Relaxed surfaces of Tb2In3Pb3 (Pmmm)

Miller indices refer to the conventional cell with roughly a = 4.6 Å, b = 4.8 Å, c = 9.5 Å. A slab's termination, or an adsorbate's site, needn't be the most stable one. Unless it was free, the lattice is the bulk crystal's, which may come from another functional.

A (112) slab (12 In, 12 Pb and 8 Tb atoms), relaxed in r2SCAN+rVV10:
32
Lattice="6.6307 0 0 -0.4167 11.5837 0 0 0 23.6027" pbc="T T F"
Pb 5.128 1.041 7.506
In 1.813 1.007 7.621
Pb 3.338 3.983 7.562
Pb 1.571 6.922 7.552
In -0.151 9.794 7.623
In 4.908 6.929 7.689
Tb 3.17 9.765 7.918
Tb 0.047 3.965 7.972
Pb 0.224 1.979 10.412
In 1.842 5.021 10.388
In 3.347 7.779 10.389
In 4.941 10.691 10.359
Tb 3.57 2.026 10.538
Pb 5.101 4.972 10.486
Tb 0.049 7.82 10.539
Pb 1.585 10.668 10.457
Tb 0.37 0.106 13.065
Pb 1.939 3.048 13.146
Tb 3.475 5.896 13.064
Pb 5.053 8.744 13.117
Pb 3.716 0.154 13.191
In 5.214 3.025 13.244
In 0.177 5.937 13.214
In 1.682 8.695 13.214
Tb 3.477 9.751 15.631
Tb 0.354 3.951 15.685
In 5.246 6.787 15.914
In 2.127 1.125 15.982
In 3.675 3.922 15.98
Pb 0.186 9.733 16.041
Pb 5.443 1.091 16.097
Pb 1.953 6.794 16.051

A (001) slab (6 In, 6 Pb and 4 Tb atoms), relaxed in r2SCAN+rVV10 with the first 8 atoms held:
16
Lattice="4.5389 0 0 0 4.8337 0 0 0 31.9789" pbc="T T F"
Tb 0 0 12.444
In 2.269 2.417 12.444
Pb 2.269 0 14.782
In 0 2.417 14.754
Tb 0 0 17.197
Pb 2.269 2.417 17.197
Pb 2.269 0 19.613
In 0 2.417 19.64
Pb 2.269 2.417 7.576
Tb 0 0 7.973
In 0 2.417 10.138
Pb 2.269 0 10.172
Tb 0 0 21.838
In 2.269 2.417 22.048
In 0 2.417 24.138
Pb 2.269 0 24.534

A (010) slab (9 In, 9 Pb and 6 Tb atoms), relaxed in r2SCAN+rVV10 with the first 8 atoms held:
24
Lattice="4.5389 0 0 0 9.5073 0 0 0 27.4642" pbc="T T F"
Tb 0 0 12.524
Pb 2.269 2.338 12.524
Tb 0 4.754 12.524
Pb 2.269 7.169 12.524
In 2.269 0 14.941
In 0 2.311 14.941
Pb 2.269 4.754 14.941
In 0 7.197 14.941
Pb 2.269 2.347 7.547
Pb 2.269 7.161 7.547
Tb 0 0 7.882
Tb 0 4.754 7.993
In 2.269 0 10.129
In 0 2.286 10.1
In 0 7.222 10.1
Pb 2.269 4.754 10.152
Tb 0 0 17.193
Tb 0 4.754 17.208
Pb 2.269 2.36 17.515
Pb 2.269 7.147 17.515
In 2.269 0 19.894
In 0 2.299 19.89
In 0 7.208 19.89
Pb 2.269 4.754 20.045

A (113) slab (30 In, 30 Pb and 20 Tb atoms), relaxed in r2SCAN+rVV10:
80
Lattice="6.6307 0 0 -1.25 27.4898 0 0 0 26.8234" pbc="T T F"
Pb 0.312 1.156 7.753
Tb 3.631 1.227 8.116
Pb 5.173 4.023 8.199
Pb 1.217 17.535 8.268
In 1.802 3.987 8.36
In 4.439 17.818 8.457
In -0.517 20.359 8.67
In 3.394 6.743 8.817
Tb 2.723 20.464 9.023
Tb 0.083 6.686 9.125
Pb 4.337 23.216 9.083
In 0.94 23.176 9.214
Pb 1.609 9.51 9.257
In 4.922 9.472 9.323
Pb 2.454 25.91 9.711
Pb -0.175 12.341 9.804
Tb -0.846 26.058 10.033
Tb 3.154 12.243 10.213
Pb 4.659 15.194 10.318
In 1.37 15.184 10.453
In 5.406 1.542 10.631
Pb 1.982 1.452 10.669
In 2.867 17.935 11.14
In 0.279 4.272 11.223
Tb 3.605 4.226 11.298
Tb -0.391 17.934 11.273
In 4.493 20.78 11.575
In 1.855 7.061 11.711
Pb 1.125 20.776 11.672
Pb 5.119 7.055 11.769
Pb -0.676 23.617 12.129
Pb 3.362 9.862 12.286
Tb 2.667 23.644 12.262
Tb 0.073 9.869 12.41
In 4.932 12.812 12.796
In 0.915 26.484 12.775
Pb 4.199 26.494 12.766
Pb 1.541 12.755 12.853
Tb 0.417 1.797 13.412
In 3.732 1.797 13.412
In -0.208 15.542 13.412
Tb 3.107 15.542 13.412
In 5.299 4.6 14.048
In 1.282 18.272 14.028
Pb 4.673 18.329 13.97
Pb 2.015 4.59 14.057
Tb -0.489 21.215 14.413
Pb 2.852 21.222 14.538
Tb 3.547 7.44 14.562
Pb 0.259 7.467 14.694
Pb 1.095 24.029 15.055
In 4.359 24.023 15.113
In 1.721 10.304 15.248
Pb 5.089 10.308 15.151
Tb 2.609 26.858 15.525
Tb -0.026 13.15 15.55
In -0.696 26.812 15.6
In 3.347 13.149 15.683
In 2.058 2.052 16.193
Pb 5.482 2.142 16.155
In 4.844 15.899 16.37
Pb 1.555 15.89 16.506
Tb 3.06 18.841 16.61
Tb 0.429 5.026 16.791
Pb -0.242 18.742 17.019
Pb 3.76 5.174 17.112
In 1.292 21.612 17.5
In 5.274 7.908 17.61
Pb 4.605 21.574 17.566
Pb 1.877 7.868 17.741
Tb -0.499 24.398 17.698
Tb 3.491 10.62 17.8
In 2.821 24.34 18.007
In 0.101 10.725 18.153
In 1.775 13.266 18.367
In 4.412 27.097 18.463
Pb 4.997 13.549 18.556
Pb 1.041 27.061 18.625
Tb 3.833 2.367 18.708
Pb 0.521 2.438 19.07

A (132) slab (24 In, 24 Pb and 16 Tb atoms), relaxed in r2SCAN+rVV10:
64
Lattice="11.5912 0 0 -4.2434 12.4415 0 0 0 25.5451" pbc="T T F"
In 10.81 1.348 7.649
Pb 9.485 4.638 7.557
In 7.434 10.822 7.638
Pb 4.922 1.6 7.792
In 8.571 7.675 7.768
Pb 2.874 7.75 7.773
Tb 3.745 4.633 8.074
Tb 1.711 10.872 8.198
Pb 7.988 0.786 8.849
Pb 0.784 3.765 8.887
In 5.815 6.956 8.913
Pb -1.296 10.023 8.93
In 4.791 10 8.95
In 6.791 3.896 8.969
Tb 2.088 0.718 9.289
Tb -0.05 6.951 9.368
Pb 8.633 6.078 10.605
Pb 6.586 12.278 10.574
In 3.892 2.998 10.692
Tb 9.695 2.974 10.725
In 2.905 6.105 10.658
Pb 1.795 9.195 10.747
Tb 7.624 9.194 10.705
In 0.677 12.408 10.696
Pb 4.827 8.354 11.932
In 1.12 2.181 11.991
Pb 6.83 2.204 11.976
Pb 0.049 5.266 12.041
Tb 5.82 5.274 12.034
In -2.055 11.503 12.028
Tb 3.677 11.535 12.023
In -1.109 8.453 12.08
Tb 4.02 1.394 13.511
Pb 9.792 1.402 13.504
Tb 1.92 7.575 13.522
In 7.652 7.606 13.518
In 6.706 10.656 13.465
Pb 3.01 4.464 13.569
In 8.72 4.487 13.554
Pb 0.77 10.755 13.613
Tb 0.145 3.694 14.82
In 4.92 6.702 14.849
Tb -2.027 9.915 14.84
Pb 3.802 9.915 14.798
Pb 1.207 0.59 14.94
In 6.935 0.563 14.887
In 5.949 3.669 14.853
Pb -0.989 6.832 14.972
Tb 5.647 12.158 16.177
Tb 7.752 5.95 16.256
In 3.049 2.772 16.576
In 0.806 9.11 16.595
Pb 6.893 9.087 16.615
In -0.218 12.154 16.632
Pb 9.057 2.903 16.658
Pb 1.852 5.882 16.696
Tb 3.886 8.237 17.347
Tb 6.095 2.035 17.471
Pb 4.919 5.068 17.754
In -2.974 11.434 17.777
Pb 2.723 11.359 17.772
In -0.969 5.32 17.896
In -1.838 8.288 17.907
Pb 0.355 2.03 17.988

A (100) slab (9 In, 9 Pb and 6 Tb atoms), relaxed in r2SCAN+rVV10 with the first 8 atoms held:
24
Lattice="4.8337 0 0 0 9.5073 0 0 0 26.7273" pbc="T T F"
Tb 0 0 12.229
In 2.417 2.311 12.229
Tb 0 4.754 12.229
In 2.417 7.197 12.229
In 2.417 0 14.498
Pb 0 2.338 14.498
Pb 2.417 4.754 14.498
Pb 0 7.169 14.498
In 2.417 2.319 7.601
In 2.417 7.188 7.601
Tb 0 0 7.76
Tb 0 4.754 7.895
In 2.417 0 9.897
Pb 0 2.306 9.94
Pb 0 7.201 9.94
Pb 2.417 4.754 9.958
Tb 0 0 16.649
Tb 0 4.754 16.681
In 2.417 2.368 16.963
In 2.417 7.14 16.963
In 2.417 0 18.967
Pb 2.417 4.754 19.166
Pb 0 2.268 19.251
Pb 0 7.239 19.251

A (312) slab (24 In, 24 Pb and 16 Tb atoms), relaxed in r2SCAN+rVV10:
64
Lattice="11.5912 0 0 3.7666 13.0254 0 0 0 25.0894" pbc="T T F"
Pb 2.666 0.96 7.634
Pb 4.624 7.564 7.578
Pb 3.701 4.102 7.655
In 8.601 0.996 7.769
In 10.386 7.415 7.777
In 5.625 10.605 7.846
Tb 9.368 4.227 7.983
Tb 11.319 10.733 8.089
Pb 12.377 5.029 8.801
In 6.407 5.19 8.789
In 8.3 11.65 8.799
Pb 14.362 11.631 8.784
In 11.407 1.811 8.877
Pb 13.315 8.286 8.881
Tb 5.617 1.813 9.243
Tb 7.522 8.332 9.173
In 2.569 2.712 10.392
In 9.435 6.036 10.517
In 4.554 9.25 10.45
Pb 8.464 2.805 10.567
Tb 3.524 6.03 10.552
Pb 10.295 9.223 10.575
Tb 5.447 12.547 10.563
Pb 11.341 12.563 10.577
In 10.454 0.448 11.704
Tb 11.322 3.676 11.821
Pb 6.55 6.894 11.822
In 12.222 6.855 11.751
In 7.415 10.175 11.82
Tb 13.203 10.17 11.819
Pb 4.57 0.35 11.859
Pb 5.518 3.678 11.852
Pb 3.581 7.806 13.238
Pb 4.529 11.133 13.231
In 1.684 1.308 13.27
Tb 7.487 1.313 13.27
Pb 2.549 4.589 13.267
In 8.468 4.628 13.338
Tb 9.368 7.807 13.269
In 10.236 11.035 13.386
Pb 10.395 2.261 14.514
Tb 5.575 5.454 14.537
Pb 12.226 8.678 14.523
Pb 13.116 11.945 14.512
Tb 7.419 11.962 14.526
In 4.545 2.234 14.639
In 11.255 5.447 14.572
In 6.529 8.771 14.698
Tb 3.482 9.671 15.846
Tb 1.576 3.151 15.917
Pb 7.375 3.197 16.208
In 9.283 9.673 16.213
In 2.692 6.294 16.3
Pb 8.313 6.455 16.288
In 4.565 12.859 16.29
Pb 10.094 12.878 16.305
Tb 9.371 0.751 17.001
Tb 11.322 7.257 17.106
In 3.474 0.879 17.243
In 10.304 4.069 17.313
In 12.089 10.488 17.321
Pb 5.398 7.381 17.435
Pb 4.474 3.919 17.512
Pb 6.432 10.524 17.456
